Relaxed structures: W on AlGaSb2(001)

The contact is strained to fit the semiconductor's face, in one or more orientations, and the learned potential PET-MAD chose the terminations. DFT then relaxed each cell, with the semiconductor's middle held.

A periodic cell with two interfaces (Al25Ga20Sb47W81), relaxed in r2SCAN:
173
Lattice="4.3582 8.7165 0 -8.7165 4.3582 0 1.0087 2.9085 41.0815" pbc="T T T"
Al -2.179 2.179 0.772
Al -6.537 6.537 0.772
Al -2.179 6.537 0.772
Al 2.179 6.537 0.772
Al -2.179 10.896 0.772
Sb 0 2.179 2.316
Sb -4.358 6.537 2.316
Sb 0 6.537 2.316
Sb -4.358 10.896 2.316
Sb 0 10.896 2.316
Ga -4.358 4.358 3.848
Ga 0 4.358 3.848
Ga -4.358 8.716 3.848
Ga 0 8.716 3.848
Ga -4.358 13.075 3.848
Sb -6.537 4.358 5.38
Sb -2.179 4.358 5.38
Sb -6.537 8.716 5.38
Sb -2.179 8.716 5.38
Sb 2.179 8.716 5.38
Al -2.094 6.568 6.836
Al -2.205 2.153 6.932
Al 2.211 6.489 6.948
Al -2.145 10.9 6.95
Al -6.639 6.549 6.967
Sb -4.289 6.578 8.287
Sb -0.012 6.489 8.477
Sb 0.002 10.615 8.527
Sb -4.315 10.992 8.53
Sb -0.115 2.133 8.628
Ga -3.623 4.265 9.479
Ga -1.15 4.384 9.687
Ga -4.261 8.711 9.89
Ga 3.17 8.687 9.887
Ga 0.588 8.43 10.271
Sb 2.098 4.666 11.045
Sb -5.696 4.888 11.138
Sb -3.093 9.111 12.51
Sb -1.565 4.832 12.57
Sb 4.088 8.994 12.572
Sb 1.059 10.482 12.582
Al -0.08 7.719 12.756
Al 1.177 3.235 12.997
Al -4.586 6.371 12.964
Al 2.538 6.394 12.952
Al -1.726 11.842 12.988
W -1.007 2.568 14.344
W -3.835 4.061 14.3
W -6.787 5.445 14.332
W -2.388 6.978 14.332
W -5.35 8.475 14.321
W 0.448 5.511 14.444
W 1.941 8.46 14.449
W -0.977 9.805 14.422
W -3.902 11.264 14.361
W 1.204 3.302 15.823
W -1.723 4.768 15.81
W -4.606 6.227 15.797
W 2.657 6.217 15.845
W -0.253 7.67 15.846
W -3.174 9.109 15.83
W 4.134 9.129 15.83
W 1.198 10.616 15.821
W -1.696 12.033 15.822
W -0.974 2.589 17.401
W -3.886 4.048 17.394
W -6.778 5.492 17.397
W 0.472 5.487 17.429
W -2.439 6.943 17.404
W -5.338 8.392 17.404
W 1.932 8.4 17.427
W -0.984 9.853 17.414
W -3.879 11.302 17.408
W 1.199 3.308 18.941
W -1.708 4.764 18.932
W -4.611 6.218 18.934
W 2.655 6.215 18.948
W -0.254 7.671 18.946
W -3.161 9.12 18.937
W 4.11 9.124 18.935
W 1.204 10.582 18.932
W -1.704 12.029 18.939
W -0.977 2.585 20.496
W -3.884 4.039 20.494
W -6.791 5.491 20.494
W 0.47 5.488 20.512
W -2.432 6.939 20.501
W -5.341 8.394 20.506
W 1.927 8.392 20.505
W -0.98 9.844 20.5
W -3.887 11.3 20.5
W 1.202 3.314 22.073
W -1.703 4.766 22.064
W -4.612 6.221 22.062
W 2.648 6.212 22.078
W -0.254 7.66 22.073
W -3.163 9.117 22.065
W 4.108 9.119 22.059
W 1.199 10.567 22.052
W -1.705 12.026 22.058
W -0.98 2.582 23.586
W -3.884 4.035 23.579
W -6.787 5.491 23.581
W 0.476 5.487 23.613
W -2.437 6.942 23.599
W -5.337 8.393 23.621
W 1.925 8.39 23.588
W -0.982 9.841 23.583
W -3.892 11.292 23.591
W 1.198 3.32 25.197
W -1.708 4.756 25.175
W -4.609 6.21 25.18
W 2.648 6.21 25.213
W -0.25 7.655 25.196
W -3.162 9.122 25.19
W 4.112 9.121 25.163
W 1.199 10.562 25.158
W -1.699 12.012 25.151
W -2.42 6.93 26.626
W 1.923 8.388 26.595
W -0.968 9.856 26.589
W -3.837 11.326 26.631
W 3.357 11.301 26.612
W 0.449 12.706 26.61
W -2.411 14.165 26.568
W 0.444 5.48 26.688
W -5.363 8.428 26.72
Al -4.59 6.257 28.103
Al -3.14 9.09 28.166
Al 4.114 9.181 28.167
Al 1.247 10.45 28.201
Sb 1.179 3.142 28.312
Sb -1.864 4.748 28.358
Sb 2.76 6.357 28.371
Sb -1.671 12.005 28.442
Sb -0.352 7.831 28.45
Al -5.404 8.475 30.075
Sb -5.362 5.729 30.607
Sb -3.017 9.447 30.957
Sb 4.398 9.474 30.975
Sb 1.488 9.586 31.025
Sb 0.858 5.051 31.067
Sb -2.698 5.122 31.278
Ga -3.517 11.657 32.433
Ga 1.076 7.271 32.54
Ga 0.852 2.919 32.622
Ga -3.288 7.408 32.666
Ga 1.043 11.619 32.683
Sb -1.265 11.659 34.038
Sb -5.571 7.256 34.119
Sb -1.085 7.295 34.163
Sb 3.18 7.255 34.169
Sb 3.147 11.62 34.269
Al -1.17 5.088 35.702
Al -5.529 9.446 35.702
Al -1.17 9.446 35.702
Al 3.188 9.446 35.702
Al -1.17 13.804 35.702
Sb -3.349 5.088 37.246
Sb 1.009 5.088 37.246
Sb -3.349 9.446 37.246
Sb 1.009 9.446 37.246
Sb -3.349 13.804 37.246
Ga 1.009 2.908 38.778
Ga -3.349 7.267 38.778
Ga 1.009 7.267 38.778
Ga -3.349 11.625 38.778
Ga 1.009 11.625 38.778
Sb -5.529 7.267 40.309
Sb -1.17 7.267 40.309
Sb 3.188 7.267 40.309
Sb -1.17 11.625 40.309
Sb 3.188 11.625 40.309

A periodic cell with two interfaces (Al14Ga13Sb27W48), relaxed in r2SCAN:
102
Lattice="4.3582 4.3582 0 -8.7165 4.3582 0 -0.6341 -1.7871 40.3709" pbc="T T T"
Al -2.179 2.179 0.772
Al 2.179 2.179 0.772
Al -2.179 6.537 0.772
Sb -4.358 2.179 2.316
Sb 0 2.179 2.316
Sb -4.358 6.537 2.316
Ga 0 0 3.848
Ga -4.358 4.358 3.848
Ga 0 4.358 3.848
Sb -6.537 4.358 5.38
Sb -2.179 4.358 5.38
Sb 2.179 4.358 5.38
Al -2.213 2.144 6.931
Al 2.151 2.169 6.925
Al -2.125 6.571 6.911
Sb -4.326 6.466 8.402
Sb -4.357 2.182 8.528
Sb -0.043 2.176 8.503
Ga -0.118 -0.092 9.917
Ga -3.564 4.385 9.905
Ga -0.878 4.359 9.867
Sb -2.658 1.674 12.195
Sb 1.69 1.848 12.165
Sb -6.097 2.905 12.223
Ga 3.855 3.91 12.316
Al -0.627 4.052 12.352
Al -3.732 4.749 12.385
W -1.615 0.574 14.545
W 0.534 2.782 14.536
W -2.163 3.313 14.494
W -7.612 4.429 14.465
W 0.05 5.512 14.512
W -2.718 6.015 14.504
W -5.42 6.573 14.479
W -4.91 3.849 14.568
W -0.53 1.674 16.739
W -3.26 2.222 16.74
W -5.984 2.769 16.749
W 1.648 3.852 16.738
W -1.084 4.407 16.741
W -6.524 5.491 16.723
W -4.337 7.664 16.729
W -3.796 4.95 16.757
W -1.621 0.585 18.972
W 0.556 2.766 18.972
W -2.165 3.308 18.977
W -4.893 3.858 18.978
W -7.613 4.4 18.972
W 0.011 5.49 18.973
W -2.715 6.034 18.98
W -5.433 6.578 18.973
W -0.534 1.675 21.22
W -3.259 2.219 21.213
W -5.979 2.765 21.224
W -8.708 3.312 21.216
W 1.648 3.851 21.217
W -1.079 4.399 21.218
W -3.799 4.945 21.228
W -6.525 5.489 21.218
W -4.339 1.131 23.443
W -2.172 3.309 23.449
W -1.636 0.597 23.453
W 0.555 2.763 23.46
W -4.879 3.845 23.463
W -7.612 4.393 23.453
W -2.716 6.035 23.466
W -5.437 6.576 23.454
W -8.726 3.337 25.638
W -1.099 4.387 25.625
W -6.492 5.47 25.644
W -0.503 1.689 25.687
W -3.277 2.193 25.704
W -5.964 2.749 25.704
W 1.641 3.841 25.723
W -3.795 4.981 25.754
Al -1.173 0.19 27.822
Al -4.254 0.884 27.787
Al -5.396 4.357 27.893
Sb 1.176 2.138 27.999
Sb -7.605 2.42 28
Sb -2.226 3.357 27.953
Sb -4.475 4.689 30.381
Sb -1.392 0.389 30.494
Sb 0.068 4.863 30.489
Ga -5.111 6.821 31.844
Ga -0.674 2.613 31.862
Ga -4.977 2.656 31.961
Sb 1.485 2.526 33.447
Sb -7.237 2.575 33.391
Sb -2.802 2.611 33.493
Al -2.813 0.392 34.991
Al -7.171 4.75 34.991
Al -2.813 4.75 34.991
Sb -0.634 0.392 36.535
Sb -4.992 4.75 36.535
Sb -0.634 4.75 36.535
Ga -4.992 2.571 38.067
Ga -0.634 2.571 38.067
Ga -4.992 6.929 38.067
Sb -7.171 2.571 39.599
Sb -2.813 2.571 39.599
Sb 1.545 2.571 39.599

A periodic cell with two interfaces (Al10Ga8Sb19W30), relaxed in r2SCAN:
67
Lattice="4.3582 4.3582 0 -4.3582 4.3582 0 3.2593 1.124 39.8049" pbc="T T T"
Al 2.179 2.179 0.772
Al 2.179 6.537 0.772
Sb 0 2.179 2.316
Sb 0 6.537 2.316
Ga 0 4.358 3.848
Ga 4.358 4.358 3.848
Sb -2.179 4.358 5.38
Sb 2.179 4.358 5.38
Al 2.177 6.538 6.867
Al 2.176 2.179 6.974
Sb -0.083 2.236 8.459
Sb 0.078 6.488 8.459
Ga 4.353 4.363 9.882
Ga -0.006 4.363 10.148
Sb 2.327 3.603 11.485
Sb -2.338 5.127 11.483
Sb -1.067 3.224 13.91
Sb 1.052 5.516 13.915
Al 1.131 1.068 14.253
Al 3.218 3.306 14.252
W 1.06 3.309 15.882
W -1.071 5.424 15.881
W 3.236 5.468 15.871
W 1.115 7.627 15.875
W 1.087 1.099 17.446
W 3.264 3.277 17.427
W -1.092 3.274 17.465
W 1.083 5.459 17.48
W 1.086 3.275 19.082
W -1.096 5.458 19.08
W 3.265 5.455 19.077
W 1.084 7.637 19.076
W 3.265 3.278 20.685
W 1.085 5.456 20.712
W 5.443 5.458 20.711
W 3.263 7.636 20.689
W 1.085 3.278 22.328
W -1.093 5.457 22.317
W 3.264 5.457 22.316
W 1.085 7.636 22.313
W 3.269 3.277 23.915
W 3.26 7.636 23.917
W 1.086 5.443 23.98
W 5.444 5.471 23.976
W 1.084 7.636 25.53
W 1.086 3.276 25.611
W -1.094 5.456 25.569
W 3.265 5.457 25.569
W 3.314 3.279 27.082
W 3.216 7.637 27.082
Al 5.444 5.366 27.286
Al 1.085 5.545 27.283
Sb 1.084 3.275 28.899
Sb 4.015 3.297 29.822
Sb 2.514 7.656 29.823
Ga -1.095 5.477 31.326
Ga 3.262 5.475 31.326
Sb 1.083 5.435 32.881
Sb 5.441 5.527 32.881
Al 1.08 3.303 34.425
Al 1.08 7.661 34.425
Sb 3.259 3.303 35.969
Sb 3.259 7.661 35.969
Ga -1.099 5.482 37.501
Ga 3.259 5.482 37.501
Sb 1.08 5.482 39.033
Sb 5.438 5.482 39.033

A periodic cell with two interfaces (Al20Ga16Sb32W60), relaxed in r2SCAN:
128
Lattice="8.7165 0 0 0 8.7165 0 0.5158 -2.4933 37.3147" pbc="T T T"
Al 2.179 2.179 0.772
Al 6.537 2.179 0.772
Al 2.179 6.537 0.772
Al 6.537 6.537 0.772
Sb 4.358 2.179 2.316
Sb 8.716 2.179 2.316
Sb 4.358 6.537 2.316
Sb 8.716 6.537 2.316
Ga 4.358 0 3.848
Ga 8.716 0 3.848
Ga 4.358 4.358 3.848
Ga 8.716 4.358 3.848
Sb 2.179 0 5.38
Sb 6.537 0 5.38
Sb 2.179 4.358 5.38
Sb 6.537 4.358 5.38
Al 2.138 2.171 6.929
Al 6.573 2.176 6.927
Al 2.138 6.529 6.929
Al 6.573 6.534 6.927
Sb 4.357 2.199 8.405
Sb 4.356 6.558 8.405
Sb 8.711 2.092 8.557
Sb 8.711 6.45 8.557
Ga 4.364 0.028 9.913
Ga 4.364 4.386 9.913
Ga 8.718 -0.099 10.144
Ga 8.718 4.259 10.144
Sb 6.415 -0.199 11.612
Sb 2.301 0.028 11.622
Sb 6.415 4.16 11.612
Sb 2.301 4.386 11.622
Al 0.944 1.901 13.317
Al 3.853 1.88 13.318
Al 6.925 1.921 13.268
Al 3.853 6.238 13.318
Al 0.944 6.26 13.317
Al 6.924 6.28 13.268
W 2.674 -0.321 14.436
W 5.649 -0.3 14.445
W 2.674 4.038 14.436
W 5.649 4.058 14.445
W 8.557 -0.316 14.574
W 8.557 4.042 14.574
W 1.904 1.861 15.743
W 4.782 1.868 15.723
W 1.904 6.219 15.743
W 4.782 6.227 15.723
W 7.667 1.862 15.765
W 7.667 6.221 15.765
W 0.849 -0.315 17.009
W 3.763 -0.315 17.015
W 6.647 -0.314 17.019
W 0.849 4.043 17.009
W 3.763 4.043 17.015
W 6.647 4.044 17.019
W 2.816 1.864 18.27
W 5.724 1.864 18.274
W 8.628 1.862 18.272
W 2.816 6.222 18.27
W 5.724 6.222 18.274
W 8.628 6.22 18.272
W 1.832 -0.319 19.571
W 4.739 -0.317 19.56
W 7.643 -0.317 19.572
W 1.832 4.039 19.571
W 4.739 4.041 19.56
W 7.643 4.041 19.572
W 0.88 1.862 20.841
W 3.805 1.862 20.833
W 6.705 1.862 20.834
W 0.88 6.22 20.841
W 3.805 6.22 20.833
W 6.705 6.22 20.834
W 2.815 -0.317 22.111
W 5.735 -0.318 22.14
W 8.615 -0.319 22.143
W 2.815 4.041 22.111
W 5.735 4.041 22.14
W 8.615 4.04 22.143
W 1.863 1.862 23.382
W 4.805 1.862 23.38
W 7.689 1.862 23.441
W 1.863 6.22 23.382
W 4.805 6.22 23.38
W 7.689 6.22 23.441
W 3.764 -0.318 24.605
W 3.764 4.041 24.605
W 0.85 -0.318 24.673
W 6.665 -0.317 24.7
W 0.85 4.04 24.673
W 6.665 4.041 24.701
W 2.857 1.863 25.789
W 2.857 6.221 25.789
W 5.688 1.862 25.948
W 5.688 6.22 25.948
W 8.758 1.862 26.021
W 8.758 6.221 26.021
Al 4.496 -0.316 27.13
Al 4.496 4.042 27.13
Sb 1.775 -0.313 27.364
Sb 7.247 -0.315 27.424
Sb 1.775 4.045 27.364
Sb 7.248 4.043 27.424
Ga 4.835 1.863 28.652
Ga 4.835 6.221 28.652
Ga 9.021 1.864 28.81
Ga 9.021 6.223 28.81
Sb 2.654 1.864 30.313
Sb 2.654 6.223 30.313
Sb 6.903 1.864 30.448
Sb 6.903 6.223 30.448
Al 2.695 -0.314 31.935
Al 7.053 -0.314 31.935
Al 2.695 4.044 31.935
Al 7.053 4.044 31.935
Sb 0.516 -0.314 33.479
Sb 4.874 -0.314 33.479
Sb 0.516 4.044 33.479
Sb 4.874 4.044 33.479
Ga 0.516 1.865 35.011
Ga 4.874 1.865 35.011
Ga 0.516 6.223 35.011
Ga 4.874 6.223 35.011
Sb 2.695 1.865 36.543
Sb 7.053 1.865 36.543
Sb 2.695 6.223 36.543
Sb 7.053 6.223 36.543
